Relaxed structures from a DFT study of an adlayer of EtCp on Al-terminated RuAl(100)

They can include metastable forms and reference structures, such as a clean host or a free molecule. Learned potentials proposed many of the starting structures, and made any amorphous part.

A slab (Al48C14H18Ru36), relaxed in rev-vdW-DF2 with the first 48 atoms held:
116
Lattice="10.7907 0 0 -4.1503 9.9606 0 0 0 30" pbc="T T F"
Al 0 0 6
Al 4.15 0.83 6
Al 8.3 1.66 6
Al 1.66 2.49 6
Al 5.81 3.32 6
Al -0.83 4.15 6
Al 3.32 4.98 6
Al 7.471 5.81 6
Al 0.83 6.64 6
Al 4.98 7.471 6
Al -1.66 8.3 6
Al 2.49 9.131 6
Ru 2.075 0.415 7.496
Ru 6.225 1.245 7.496
Ru -0.415 2.075 7.496
Ru 3.735 2.905 7.496
Ru 7.886 3.735 7.496
Ru 1.245 4.565 7.496
Ru 5.395 5.395 7.496
Ru -1.245 6.225 7.496
Ru 2.905 7.056 7.496
Ru 7.055 7.886 7.496
Ru 0.415 8.716 7.496
Ru 4.565 9.546 7.496
Al 0 0 8.993
Al 4.15 0.83 8.993
Al 8.3 1.66 8.993
Al 1.66 2.49 8.993
Al 5.81 3.32 8.993
Al -0.83 4.15 8.993
Al 3.32 4.98 8.993
Al 7.471 5.81 8.993
Al 0.83 6.64 8.993
Al 4.98 7.471 8.993
Al -1.66 8.3 8.993
Al 2.49 9.131 8.993
Ru 2.075 0.415 10.489
Ru 6.225 1.245 10.489
Ru -0.415 2.075 10.489
Ru 3.735 2.905 10.489
Ru 7.886 3.735 10.489
Ru 1.245 4.565 10.489
Ru 5.395 5.395 10.489
Ru -1.245 6.225 10.489
Ru 2.905 7.056 10.489
Ru 7.055 7.886 10.489
Ru 0.415 8.716 10.489
Ru 4.565 9.546 10.489
Al 0.006 0.013 11.988
Al 4.126 0.815 11.991
Al 8.332 1.669 11.987
Al 1.656 2.454 11.984
Al 5.817 3.349 11.992
Al -0.855 4.139 11.981
Al 3.346 4.995 11.987
Al 7.456 5.805 11.983
Al 0.824 6.659 11.98
Al 4.98 7.46 11.984
Al -1.66 8.312 11.98
Al 2.493 9.111 11.97
Ru 6.23 1.243 13.405
Ru 1.241 4.558 13.405
Ru 3.743 2.911 13.498
Ru 7.896 3.724 13.537
Ru -1.226 6.21 13.504
Ru 2.876 7.058 13.517
Ru 7.053 7.885 13.52
Ru 0.432 8.706 13.534
Ru 4.54 9.567 13.537
Ru 2.103 0.432 13.581
Ru -0.422 2.107 13.571
Ru 5.373 5.359 13.59
Al 10.781 0.017 14.773
Al 7.488 5.791 14.784
Al 4.95 7.469 14.766
Al -1.635 8.28 14.784
Al 1.688 2.546 14.881
Al 2.463 9.16 14.892
Al 4.22 0.857 14.965
Al 8.23 1.687 14.976
Al 5.805 3.258 15.003
Al -0.779 4.181 14.992
Al 3.253 4.979 14.958
Al 0.84 6.593 14.999
C 5.965 2.339 16.844
C 1.031 5.672 16.841
C 5.036 1.084 16.862
C 2.417 4.954 16.865
C 7.393 1.759 16.964
C -0.002 4.514 16.951
H -0.56 1.664 17.134
C 2.118 3.55 17.218
H 5.085 9.547 17.21
C 1.792 9.901 17.177
C 0.762 3.32 17.347
C 7.252 0.362 17.357
H 3.554 7.518 17.356
H 1.731 0.633 17.512
H 8.111 2.357 17.543
H 2.89 2.833 17.504
H 3.157 5.406 17.544
H 1.425 8.916 17.483
H 4.209 1.151 17.59
H -0.884 4.723 17.579
H 5.741 3.019 17.686
H 0.932 6.368 17.697
C 0.134 2.075 17.892
C 4.232 9.511 17.916
C 3.908 8.059 18.249
C 1.105 0.988 18.348
H 4.798 7.535 18.629
H 0.56 0.119 18.746
H -0.517 2.376 18.735
H 8.742 0.076 18.821
H 3.118 7.982 19.011
H 1.777 1.354 19.139

A slab (Al48C21H27Ru36), relaxed in rev-vdW-DF2 with the first 48 atoms held:
132
Lattice="10.7907 0 0 -4.1503 9.9606 0 0 0 30" pbc="T T F"
Al 0 0 6
Al 4.15 0.83 6
Al 8.3 1.66 6
Al 1.66 2.49 6
Al 5.81 3.32 6
Al -0.83 4.15 6
Al 3.32 4.98 6
Al 7.471 5.81 6
Al 0.83 6.64 6
Al 4.98 7.471 6
Al -1.66 8.3 6
Al 2.49 9.131 6
Ru 2.075 0.415 7.496
Ru 6.225 1.245 7.496
Ru -0.415 2.075 7.496
Ru 3.735 2.905 7.496
Ru 7.886 3.735 7.496
Ru 1.245 4.565 7.496
Ru 5.395 5.395 7.496
Ru -1.245 6.225 7.496
Ru 2.905 7.056 7.496
Ru 7.055 7.886 7.496
Ru 0.415 8.716 7.496
Ru 4.565 9.546 7.496
Al 0 0 8.993
Al 4.15 0.83 8.993
Al 8.3 1.66 8.993
Al 1.66 2.49 8.993
Al 5.81 3.32 8.993
Al -0.83 4.15 8.993
Al 3.32 4.98 8.993
Al 7.471 5.81 8.993
Al 0.83 6.64 8.993
Al 4.98 7.471 8.993
Al -1.66 8.3 8.993
Al 2.49 9.131 8.993
Ru 2.075 0.415 10.489
Ru 6.225 1.245 10.489
Ru -0.415 2.075 10.489
Ru 3.735 2.905 10.489
Ru 7.886 3.735 10.489
Ru 1.245 4.565 10.489
Ru 5.395 5.395 10.489
Ru -1.245 6.225 10.489
Ru 2.905 7.056 10.489
Ru 7.055 7.886 10.489
Ru 0.415 8.716 10.489
Ru 4.565 9.546 10.489
Al 0.005 0.046 11.988
Al 4.13 0.8 11.982
Al 8.315 1.681 11.992
Al 1.639 2.463 11.984
Al 5.826 3.331 11.967
Al -0.845 4.128 11.99
Al 3.324 5.001 11.968
Al 7.475 5.778 11.99
Al 0.85 6.661 11.991
Al 4.949 7.462 11.99
Al -1.621 8.326 11.99
Al 2.479 9.106 11.991
Ru 7.069 7.903 13.394
Ru 6.227 1.235 13.453
Ru 3.728 2.896 13.493
Ru 1.234 4.567 13.462
Ru 5.41 5.405 13.508
Ru -1.246 6.234 13.484
Ru 4.577 9.546 13.499
Ru 2.063 0.4 13.593
Ru -0.451 2.065 13.602
Ru 7.908 3.75 13.594
Ru 2.915 7.085 13.601
Ru 0.413 8.674 13.596
Al 3.316 4.974 14.749
Al 4.191 0.827 14.797
Al 1.646 2.531 14.807
Al 5.805 3.304 14.759
Al 8.215 1.63 14.925
Al -0.792 4.197 14.901
Al 0.838 6.559 14.928
Al 2.507 9.188 14.902
Al 6.618 9.915 14.924
Al 7.459 5.867 14.965
Al 5.051 7.476 14.955
Al -1.692 8.254 14.963
C 7.3 6.78 16.8
C 5.951 7.599 16.815
C -2.383 7.857 16.95
C 6.385 9.007 17.128
C 7.646 1.159 17.221
C -0.46 4.933 17.175
H -1.515 5.198 17.234
H 3.939 5.391 17.203
C 0.631 5.886 17.242
C 2.914 9.788 17.161
H 2.615 0.626 17.312
H 7.521 3.97 17.253
H 3.487 8.865 17.257
H -0.471 2.72 17.433
C 0.091 3.652 17.388
C -3.038 9.074 17.363
C 1.528 9.931 17.412
H 8.694 1.353 17.463
C 6.602 2.068 17.546
C 1.814 5.157 17.544
H 0.504 6.944 17.487
H -1.493 7.576 17.528
H 0.803 9.119 17.46
H 5.708 9.757 17.542
C 5.393 1.345 17.597
C 1.494 3.786 17.565
H 5.275 7.231 17.605
H 7.323 6.107 17.675
H 4.419 1.777 17.831
H 2.192 2.982 17.793
H 5.843 4.059 17.788
H 3.102 6.837 17.756
C 6.787 3.502 17.928
C 3.144 5.746 17.895
C 1.808 0.279 17.985
H 1.096 1.112 18.088
C 3.584 5.415 19.328
H -0.997 9.104 19.293
C 7.259 3.66 19.383
C -1.754 9.898 19.363
H 8.226 3.159 19.536
H 3.679 4.328 19.472
H 7.383 4.724 19.638
H 4.557 5.876 19.554
H 2.876 0.821 19.809
H -2.543 9.554 20.047
H 6.532 3.218 20.08
H 2.845 5.785 20.055

A slab (Al48C21H27Ru36), relaxed in rev-vdW-DF2 with the first 48 atoms held:
132
Lattice="10.7907 0 0 -4.1503 9.9606 0 0 0 30" pbc="T T F"
Al 0 0 6
Al 4.15 0.83 6
Al 8.3 1.66 6
Al 1.66 2.49 6
Al 5.81 3.32 6
Al -0.83 4.15 6
Al 3.32 4.98 6
Al 7.471 5.81 6
Al 0.83 6.64 6
Al 4.98 7.471 6
Al -1.66 8.3 6
Al 2.49 9.131 6
Ru 2.075 0.415 7.496
Ru 6.225 1.245 7.496
Ru -0.415 2.075 7.496
Ru 3.735 2.905 7.496
Ru 7.886 3.735 7.496
Ru 1.245 4.565 7.496
Ru 5.395 5.395 7.496
Ru -1.245 6.225 7.496
Ru 2.905 7.056 7.496
Ru 7.055 7.886 7.496
Ru 0.415 8.716 7.496
Ru 4.565 9.546 7.496
Al 0 0 8.993
Al 4.15 0.83 8.993
Al 8.3 1.66 8.993
Al 1.66 2.49 8.993
Al 5.81 3.32 8.993
Al -0.83 4.15 8.993
Al 3.32 4.98 8.993
Al 7.471 5.81 8.993
Al 0.83 6.64 8.993
Al 4.98 7.471 8.993
Al -1.66 8.3 8.993
Al 2.49 9.131 8.993
Ru 2.075 0.415 10.489
Ru 6.225 1.245 10.489
Ru -0.415 2.075 10.489
Ru 3.735 2.905 10.489
Ru 7.886 3.735 10.489
Ru 1.245 4.565 10.489
Ru 5.395 5.395 10.489
Ru -1.245 6.225 10.489
Ru 2.905 7.056 10.489
Ru 7.055 7.886 10.489
Ru 0.415 8.716 10.489
Ru 4.565 9.546 10.489
Al 4.158 0.848 11.967
Al 8.291 1.644 11.983
Al 1.672 2.508 11.981
Al 5.804 3.309 11.982
Al -0.83 4.172 11.979
Al 3.32 4.975 11.975
Al 7.488 5.824 11.993
Al 0.823 6.623 11.982
Al 4.988 7.491 11.99
Al -1.673 8.283 11.976
Al 2.513 9.146 11.986
Al 6.617 9.941 11.983
Ru 2.063 0.428 13.495
Ru -0.406 2.084 13.464
Ru 7.887 3.75 13.523
Ru 1.244 4.582 13.539
Ru 5.42 5.412 13.495
Ru 2.91 7.072 13.511
Ru 0.427 8.707 13.452
Ru 6.232 1.24 13.559
Ru 3.714 2.896 13.564
Ru -1.251 6.212 13.587
Ru 7.06 7.891 13.554
Ru 4.541 9.519 13.624
Al -0.001 0.05 14.816
Al 4.135 0.785 14.767
Al 8.333 1.688 14.794
Al 5.803 3.35 14.795
Al -0.813 4.104 14.844
Al 3.338 5 14.755
Al -1.617 8.329 14.783
Al 1.606 2.49 14.937
Al 0.833 6.689 14.876
Al 4.989 7.416 14.898
Al 7.454 5.801 14.965
Al 2.406 9.105 14.951
C 1.286 2.442 17.123
C 7.259 5.81 17.181
H 2.009 6.434 17.195
C 1.391 7.328 17.169
H 6.986 8.04 17.231
C 1.912 8.683 17.193
H 2.351 2.558 17.333
C 0.336 3.505 17.349
H 3.049 4.719 17.344
C 6.545 7.049 17.313
C 0.575 1.216 17.407
H 5.927 1.487 17.404
H 0.578 4.566 17.361
H 8.331 5.725 17.368
H 2.951 8.92 17.426
H 1.042 0.232 17.476
C 6.311 4.77 17.522
C 0.019 7.394 17.473
H 4.837 9.637 17.47
H 6.552 3.71 17.63
H -0.651 6.542 17.572
C 5.199 6.764 17.582
C 0.828 9.538 17.564
C 10.038 1.514 17.722
H 4.182 1.563 17.654
C -0.901 2.934 17.668
C -0.335 8.753 17.668
C 5.067 5.343 17.752
H 4.425 7.495 17.809
H 8.97 3.475 17.898
C 5.094 1.018 17.956
H -1.321 9.121 17.954
H 7.996 1.005 18.077
C 3.814 4.633 18.149
C 8.991 0.537 18.162
H 4.026 3.557 18.227
H 2.96 6.203 19.417
C 5.3 1.194 19.47
C 3.205 5.131 19.465
C 9.202 0.039 19.599
H 5.421 2.256 19.731
H 2.28 4.583 19.7
H 6.023 9.492 19.695
H 6.196 0.653 19.807
H 4.267 9.284 19.891
H 4.439 0.797 20.027
H 9.186 0.878 20.309
H 3.916 4.987 20.291

A slab (Al48C21H27Ru36), relaxed in rev-vdW-DF2 with the first 48 atoms held:
132
Lattice="10.7907 0 0 -4.1503 9.9606 0 0 0 30" pbc="T T F"
Al 0 0 6
Al 4.15 0.83 6
Al 8.3 1.66 6
Al 1.66 2.49 6
Al 5.81 3.32 6
Al -0.83 4.15 6
Al 3.32 4.98 6
Al 7.471 5.81 6
Al 0.83 6.64 6
Al 4.98 7.471 6
Al -1.66 8.3 6
Al 2.49 9.131 6
Ru 2.075 0.415 7.496
Ru 6.225 1.245 7.496
Ru -0.415 2.075 7.496
Ru 3.735 2.905 7.496
Ru 7.886 3.735 7.496
Ru 1.245 4.565 7.496
Ru 5.395 5.395 7.496
Ru -1.245 6.225 7.496
Ru 2.905 7.056 7.496
Ru 7.055 7.886 7.496
Ru 0.415 8.716 7.496
Ru 4.565 9.546 7.496
Al 0 0 8.993
Al 4.15 0.83 8.993
Al 8.3 1.66 8.993
Al 1.66 2.49 8.993
Al 5.81 3.32 8.993
Al -0.83 4.15 8.993
Al 3.32 4.98 8.993
Al 7.471 5.81 8.993
Al 0.83 6.64 8.993
Al 4.98 7.471 8.993
Al -1.66 8.3 8.993
Al 2.49 9.131 8.993
Ru 2.075 0.415 10.489
Ru 6.225 1.245 10.489
Ru -0.415 2.075 10.489
Ru 3.735 2.905 10.489
Ru 7.886 3.735 10.489
Ru 1.245 4.565 10.489
Ru 5.395 5.395 10.489
Ru -1.245 6.225 10.489
Ru 2.905 7.056 10.489
Ru 7.055 7.886 10.489
Ru 0.415 8.716 10.489
Ru 4.565 9.546 10.489
Al 0.004 0.043 11.988
Al 4.128 0.799 11.986
Al 8.314 1.675 11.986
Al 1.646 2.465 11.982
Al 5.824 3.329 11.964
Al -0.842 4.132 11.986
Al 3.323 5.002 11.972
Al 7.474 5.784 11.986
Al 0.852 6.661 11.994
Al 4.946 7.463 11.992
Al -1.623 8.33 11.992
Al 2.479 9.104 11.997
Ru 7.067 7.902 13.396
Ru 6.22 1.23 13.453
Ru 3.734 2.893 13.498
Ru 1.236 4.569 13.466
Ru 5.408 5.404 13.505
Ru -1.244 6.241 13.479
Ru 4.572 9.537 13.512
Ru 2.07 0.402 13.6
Ru -0.437 2.07 13.583
Ru 7.907 3.759 13.58
Ru 2.909 7.088 13.611
Ru 0.412 8.674 13.599
Al 4.2 0.826 14.835
Al 8.233 1.642 14.843
Al 1.653 2.529 14.803
Al 5.814 3.305 14.753
Al 3.317 4.972 14.755
Al -0.795 4.198 14.89
Al 0.829 6.558 14.947
Al 2.504 9.193 14.944
Al 6.619 9.917 14.907
Al 7.465 5.868 14.962
Al 5.052 7.465 14.958
Al -1.7 8.258 14.977
C 7.311 6.764 16.805
C 5.936 7.525 16.834
C -2.41 7.889 16.942
C -0.509 4.973 17.149
H 6.069 4.115 17.249
H -1.567 5.235 17.168
C 0.579 5.934 17.206
H 3.31 6.623 17.236
C 6.299 8.927 17.192
C 2.614 9.702 17.172
H 2.464 0.689 17.32
C 7.398 1.034 17.346
C 1.211 9.927 17.346
C 0.036 3.699 17.401
H 3.113 8.756 17.399
C -3.13 9.082 17.367
H 0.441 9.156 17.356
H 8.466 1.202 17.498
C 5.144 1.344 17.525
H -0.528 2.768 17.451
H 0.433 6.986 17.467
C 6.409 2.002 17.568
C 1.435 3.842 17.614
C 1.755 5.207 17.564
H 5.251 7.095 17.581
H -1.541 7.639 17.567
H 5.577 9.66 17.557
H 4.186 1.826 17.715
H 7.37 6.088 17.678
H 7.69 3.694 17.786
H 2.135 3.047 17.87
C 6.628 3.439 17.93
H 3.873 5.068 17.86
C 3.064 5.817 17.948
C 1.661 0.321 17.984
H 0.917 1.129 18.065
H -1.137 9.207 19.336
C 2.236 0.022 19.378
C 6.205 3.757 19.371
C 3.05 6.385 19.376
H 5.139 3.536 19.53
H 2.281 7.165 19.479
H 6.371 4.821 19.601
H 4.025 6.831 19.629
H 2.687 0.926 19.813
H 6.782 3.152 20.086
H 2.831 5.594 20.108
H -2.707 9.633 20.055

A slab (Al48C21H27Ru36), relaxed in rev-vdW-DF2 with the first 48 atoms held:
132
Lattice="10.7907 0 0 -4.1503 9.9606 0 0 0 30" pbc="T T F"
Al 0 0 6
Al 4.15 0.83 6
Al 8.3 1.66 6
Al 1.66 2.49 6
Al 5.81 3.32 6
Al -0.83 4.15 6
Al 3.32 4.98 6
Al 7.471 5.81 6
Al 0.83 6.64 6
Al 4.98 7.471 6
Al -1.66 8.3 6
Al 2.49 9.131 6
Ru 2.075 0.415 7.496
Ru 6.225 1.245 7.496
Ru -0.415 2.075 7.496
Ru 3.735 2.905 7.496
Ru 7.886 3.735 7.496
Ru 1.245 4.565 7.496
Ru 5.395 5.395 7.496
Ru -1.245 6.225 7.496
Ru 2.905 7.056 7.496
Ru 7.055 7.886 7.496
Ru 0.415 8.716 7.496
Ru 4.565 9.546 7.496
Al 0 0 8.993
Al 4.15 0.83 8.993
Al 8.3 1.66 8.993
Al 1.66 2.49 8.993
Al 5.81 3.32 8.993
Al -0.83 4.15 8.993
Al 3.32 4.98 8.993
Al 7.471 5.81 8.993
Al 0.83 6.64 8.993
Al 4.98 7.471 8.993
Al -1.66 8.3 8.993
Al 2.49 9.131 8.993
Ru 2.075 0.415 10.489
Ru 6.225 1.245 10.489
Ru -0.415 2.075 10.489
Ru 3.735 2.905 10.489
Ru 7.886 3.735 10.489
Ru 1.245 4.565 10.489
Ru 5.395 5.395 10.489
Ru -1.245 6.225 10.489
Ru 2.905 7.056 10.489
Ru 7.055 7.886 10.489
Ru 0.415 8.716 10.489
Ru 4.565 9.546 10.489
Al 0.009 0.008 11.977
Al 4.133 0.827 11.98
Al 8.304 1.673 11.979
Al 1.662 2.472 11.987
Al 5.82 3.328 11.977
Al -0.847 4.147 11.98
Al 3.324 4.993 11.979
Al 7.472 5.793 11.987
Al 0.839 6.648 11.977
Al 4.963 7.467 11.98
Al -1.656 8.313 11.979
Al 2.492 9.113 11.987
Ru 6.218 1.228 13.477
Ru -0.415 2.077 13.522
Ru 3.725 2.899 13.529
Ru 1.237 4.548 13.477
Ru 5.396 5.397 13.521
Ru -1.256 6.22 13.529
Ru 7.048 7.869 13.477
Ru 0.415 8.717 13.522
Ru 4.555 9.54 13.529
Ru 2.091 0.442 13.596
Ru 7.902 3.762 13.596
Ru 2.921 7.082 13.595
Al 8.268 1.654 14.789
Al 5.804 3.295 14.766
Al 3.287 4.975 14.789
Al 0.824 6.615 14.766
Al -1.694 8.294 14.79
Al 6.634 9.935 14.766
Al 4.205 0.84 14.878
Al -0.776 4.16 14.879
Al 5.034 7.48 14.876
Al 1.652 2.539 14.954
Al 7.461 5.86 14.954
Al 2.481 9.18 14.954
C 1.503 2.796 17.136
C 7.311 6.114 17.134
C 2.33 9.435 17.136
H -0.705 2.336 17.206
H 5.099 5.676 17.212
H 0.121 8.984 17.205
H 1.929 1.814 17.341
C 0.094 3.071 17.278
H 7.727 5.127 17.338
C 5.905 6.403 17.281
H 2.752 8.451 17.341
C 0.922 9.716 17.278
H 0.334 0.454 17.391
H 6.116 3.776 17.387
H 1.126 7.096 17.383
C 7.16 0.696 17.505
C 2.177 4.02 17.503
C -2.791 7.331 17.501
H 8.241 0.804 17.618
C 4.917 1.108 17.596
H 3.258 4.133 17.616
C -0.067 4.423 17.594
H -1.708 7.431 17.61
C 5.76 7.756 17.604
H 3.974 1.613 17.803
C 6.219 1.684 17.766
H -1.013 4.924 17.802
C 1.233 5.005 17.764
H 4.82 8.267 17.813
C 7.066 8.323 17.769
C 6.487 3.092 18.177
H 7.578 3.249 18.227
C 1.497 6.414 18.173
H 2.588 6.573 18.224
C -3.444 9.729 18.178
H -2.351 9.879 18.219
H 9.771 0.054 19.491
C 0.074 0.175 19.512
H 4.748 3.364 19.476
C 5.841 3.493 19.507
H -0.242 6.681 19.473
C 0.85 6.815 19.503
H 0.293 1.228 19.743
H 6.051 4.548 19.74
H 1.057 7.871 19.734
H 6.227 2.869 20.326
H 1.24 6.194 20.323
H -3.688 9.511 20.33

A slab (Al48C28H36Ru36), relaxed in rev-vdW-DF2 with the first 48 atoms held:
148
Lattice="10.7907 0 0 -4.1503 9.9606 0 0 0 30" pbc="T T F"
Al 0 0 6
Al 4.15 0.83 6
Al 8.3 1.66 6
Al 1.66 2.49 6
Al 5.81 3.32 6
Al -0.83 4.15 6
Al 3.32 4.98 6
Al 7.471 5.81 6
Al 0.83 6.64 6
Al 4.98 7.471 6
Al -1.66 8.3 6
Al 2.49 9.131 6
Ru 2.075 0.415 7.496
Ru 6.225 1.245 7.496
Ru -0.415 2.075 7.496
Ru 3.735 2.905 7.496
Ru 7.886 3.735 7.496
Ru 1.245 4.565 7.496
Ru 5.395 5.395 7.496
Ru -1.245 6.225 7.496
Ru 2.905 7.056 7.496
Ru 7.055 7.886 7.496
Ru 0.415 8.716 7.496
Ru 4.565 9.546 7.496
Al 0 0 8.993
Al 4.15 0.83 8.993
Al 8.3 1.66 8.993
Al 1.66 2.49 8.993
Al 5.81 3.32 8.993
Al -0.83 4.15 8.993
Al 3.32 4.98 8.993
Al 7.471 5.81 8.993
Al 0.83 6.64 8.993
Al 4.98 7.471 8.993
Al -1.66 8.3 8.993
Al 2.49 9.131 8.993
Ru 2.075 0.415 10.489
Ru 6.225 1.245 10.489
Ru -0.415 2.075 10.489
Ru 3.735 2.905 10.489
Ru 7.886 3.735 10.489
Ru 1.245 4.565 10.489
Ru 5.395 5.395 10.489
Ru -1.245 6.225 10.489
Ru 2.905 7.056 10.489
Ru 7.055 7.886 10.489
Ru 0.415 8.716 10.489
Ru 4.565 9.546 10.489
Al 4.159 0.839 12.009
Al 8.278 1.672 11.977
Al 1.686 2.478 11.971
Al 5.805 3.321 11.989
Al -0.833 4.161 11.971
Al 3.329 4.98 12
Al 7.469 5.814 11.992
Al 0.823 6.649 11.983
Al 4.978 7.468 11.974
Al -1.657 8.283 11.994
Al 2.47 9.134 11.985
Al -4.138 9.945 11.963
Ru -0.419 2.065 13.431
Ru 6.241 1.251 13.548
Ru 7.893 3.763 13.533
Ru 1.252 4.56 13.512
Ru -1.247 6.188 13.549
Ru 2.9 7.061 13.518
Ru 7.055 7.885 13.505
Ru 4.548 9.569 13.511
Ru 2.108 0.376 13.556
Ru 3.728 2.914 13.553
Ru 5.399 5.403 13.552
Ru 0.38 8.725 13.555
Al -0.007 0.023 14.771
Al 1.622 2.461 14.766
Al 5.818 3.321 14.805
Al 0.836 6.634 14.805
Al 4.963 7.5 14.781
Al 2.467 9.144 14.839
Al 8.354 1.694 14.907
Al -0.795 4.073 14.872
Al 4.193 0.869 14.997
Al 3.306 5.021 14.978
Al 7.488 5.841 14.956
Al -1.677 8.213 14.96
H 6.462 6.782 16.905
C 8.793 2.114 17.017
H 2.91 3.922 17.048
H 1.216 8.639 17.031
H -2.771 8.86 16.957
H 3.201 0.242 17.087
C 4.226 0.632 17.089
H 7.703 2.188 17.125
C -1.124 3.275 17.088
H -1.483 4.312 17.093
C 3.082 5.005 17.082
C 7.535 6.687 17.105
C -2.361 7.852 17.103
H 0.94 5.724 17.336
C 1.178 9.678 17.355
C 2.006 5.879 17.524
C 9.528 1.034 17.603
H 9.151 0.021 17.747
C 0.083 2.865 17.682
H 5.255 5.033 17.662
C 4.28 5.517 17.719
C 4.513 1.801 17.902
H 0.922 3.518 17.923
C 0 1.486 18.017
H 3.851 2.651 18.046
C 8.013 5.811 18.112
C -1.384 7.597 18.106
C 6.228 0.338 18.204
C 2.552 6.872 18.318
H 7.54 4.869 18.39
C 3.967 6.667 18.438
H -0.586 8.281 18.393
H 1.993 0.866 18.581
C 5.722 1.635 18.558
H 3.013 9.872 18.562
C -1.612 6.345 18.703
H 5.762 7.831 18.743
H 2.007 7.677 18.807
C 0.951 0.757 18.919
H -3.426 9.641 18.914
H 7.372 2.806 19.268
C 4.878 7.49 19.308
H 0.152 5.33 19.4
C 6.336 2.564 19.56
H 5.772 3.512 19.569
H 4.343 8.399 19.632
C -0.784 5.75 19.809
H 9.101 3.779 20.014
H 5.944 5.843 20.261
C 0.855 1.282 20.361
H 1.113 2.351 20.41
H -0.46 6.571 20.471
C -1.493 4.671 20.626
C 5.362 6.729 20.551
H -0.167 1.166 20.753
H 1.545 0.734 21.021
H 6.939 1.032 20.997
C 6.361 1.968 20.975
H 8.337 5.033 21.023
H 4.509 6.389 21.158
H 6.005 7.366 21.179
H 5.341 1.741 21.32
H -0.87 4.356 21.475
H 6.822 2.667 21.689

A slab (Al48C28H36Ru36), relaxed in rev-vdW-DF2 with the first 48 atoms held:
148
Lattice="10.7907 0 0 -4.1503 9.9606 0 0 0 30" pbc="T T F"
Al 0 0 6
Al 4.15 0.83 6
Al 8.3 1.66 6
Al 1.66 2.49 6
Al 5.81 3.32 6
Al -0.83 4.15 6
Al 3.32 4.98 6
Al 7.471 5.81 6
Al 0.83 6.64 6
Al 4.98 7.471 6
Al -1.66 8.3 6
Al 2.49 9.131 6
Ru 2.075 0.415 7.496
Ru 6.225 1.245 7.496
Ru -0.415 2.075 7.496
Ru 3.735 2.905 7.496
Ru 7.886 3.735 7.496
Ru 1.245 4.565 7.496
Ru 5.395 5.395 7.496
Ru -1.245 6.225 7.496
Ru 2.905 7.056 7.496
Ru 7.055 7.886 7.496
Ru 0.415 8.716 7.496
Ru 4.565 9.546 7.496
Al 0 0 8.993
Al 4.15 0.83 8.993
Al 8.3 1.66 8.993
Al 1.66 2.49 8.993
Al 5.81 3.32 8.993
Al -0.83 4.15 8.993
Al 3.32 4.98 8.993
Al 7.471 5.81 8.993
Al 0.83 6.64 8.993
Al 4.98 7.471 8.993
Al -1.66 8.3 8.993
Al 2.49 9.131 8.993
Ru 2.075 0.415 10.489
Ru 6.225 1.245 10.489
Ru -0.415 2.075 10.489
Ru 3.735 2.905 10.489
Ru 7.886 3.735 10.489
Ru 1.245 4.565 10.489
Ru 5.395 5.395 10.489
Ru -1.245 6.225 10.489
Ru 2.905 7.056 10.489
Ru 7.055 7.886 10.489
Ru 0.415 8.716 10.489
Ru 4.565 9.546 10.489
Al 4.161 0.828 12.011
Al 8.279 1.68 11.981
Al 1.679 2.479 11.972
Al 5.808 3.318 11.986
Al -0.839 4.163 11.981
Al 3.328 4.964 11.984
Al 7.485 5.819 11.995
Al 0.806 6.652 11.995
Al 4.983 7.47 11.96
Al -1.647 8.273 12.003
Al 2.464 9.138 11.977
Al -4.137 9.957 11.958
Ru 2.111 0.373 13.544
Ru -0.424 2.073 13.463
Ru 3.732 2.91 13.549
Ru 7.889 3.777 13.529
Ru 1.229 4.567 13.506
Ru 5.407 5.409 13.545
Ru 2.893 7.039 13.464
Ru 7.055 7.885 13.492
Ru 4.555 9.579 13.498
Ru 6.235 1.246 13.554
Ru -1.219 6.19 13.605
Ru 0.382 8.707 13.587
Al 4.941 7.502 14.743
Al -0.002 0.017 14.752
Al 1.643 2.462 14.755
Al 5.803 3.333 14.796
Al 2.492 9.098 14.777
Al 8.33 1.709 14.904
Al -0.806 4.066 14.935
Al 3.296 5.012 14.89
Al 4.172 0.868 15.009
Al 7.49 5.861 14.963
Al 0.897 6.641 14.961
Al -1.697 8.226 14.974
H 7.489 2.752 16.942
H 6.355 6.854 16.87
C 8.545 2.484 17.03
H 2.28 4.162 16.977
H -2.87 8.97 16.966
H -0.084 9.551 16.996
C 4.164 0.68 17.092
C -1.176 3.474 17.105
C 2.468 5.231 17.062
C 1.439 6.261 17.103
C 7.416 6.782 17.126
H -1.392 4.55 17.164
C -2.496 7.959 17.163
H 0.38 6.031 17.269
H 2.007 1.279 17.373
C 3.052 1.445 17.632
C 3.646 5.774 17.605
H 6.349 0.798 17.654
C 8.989 1.344 17.739
H 4.58 5.223 17.734
C 2.056 7.394 17.724
C 5.344 1.202 17.763
H 8.414 0.432 17.873
C -0.145 2.884 17.885
C 3.399 7.114 18.011
H 1.55 8.327 17.98
C 7.87 5.905 18.142
H 5.166 8.353 18.144
H 0.773 3.385 18.189
C -1.559 7.716 18.202
C -0.514 1.578 18.27
H 7.412 4.947 18.383
C 3.548 2.394 18.502
H -0.793 8.417 18.534
C 4.977 2.243 18.6
C -1.787 6.453 18.779
C 4.349 7.979 18.786
H 2.973 3.152 19.036
H -3.998 9.606 18.965
H 3.799 8.866 19.143
H 6.907 2.906 19.239
C 0.175 0.702 19.279
H 1.237 0.973 19.364
H -0.05 5.389 19.467
C 5.857 2.982 19.563
H 5.596 4.056 19.577
H 5.572 6.397 19.667
C -0.973 5.836 19.882
C 4.96 7.251 19.99
H 8.827 3.902 20.062
H -0.627 6.644 20.55
H 9.243 0.559 20.629
H 5.613 7.922 20.566
C 10.308 0.834 20.663
C -1.721 4.774 20.687
H 4.171 6.875 20.658
H 6.035 1.372 21.022
H -0.42 1.872 21.023
C 5.738 2.432 20.993
H 8.128 5.174 21.094
H 0.017 0.186 21.399
H 4.701 2.498 21.356
H -1.109 4.418 21.528
H 6.382 2.991 21.688
